Relaxed surfaces of SiS2 (P-4m2)

Miller indices refer to the conventional cell with roughly a = 3.4 Å, c = 5.6 Å. A slab's termination, or an adsorbate's site, needn't be the most stable one. Unless it was free, the lattice is the bulk crystal's, which may come from another functional.

A (001) slab (6 S and 3 Si atoms), relaxed in r2SCAN+rVV10:
9
Lattice="3.358 0 0 0 3.358 0 0 0 27.6116" pbc="T T F"
S 1.679 0 6.85
Si 0 0 8.19
S 0 1.679 9.531
S 1.679 0 12.466
Si 0 0 13.806
S 0 1.679 15.146
S 1.679 0 18.081
Si 0 0 19.421
S 0 1.679 20.761
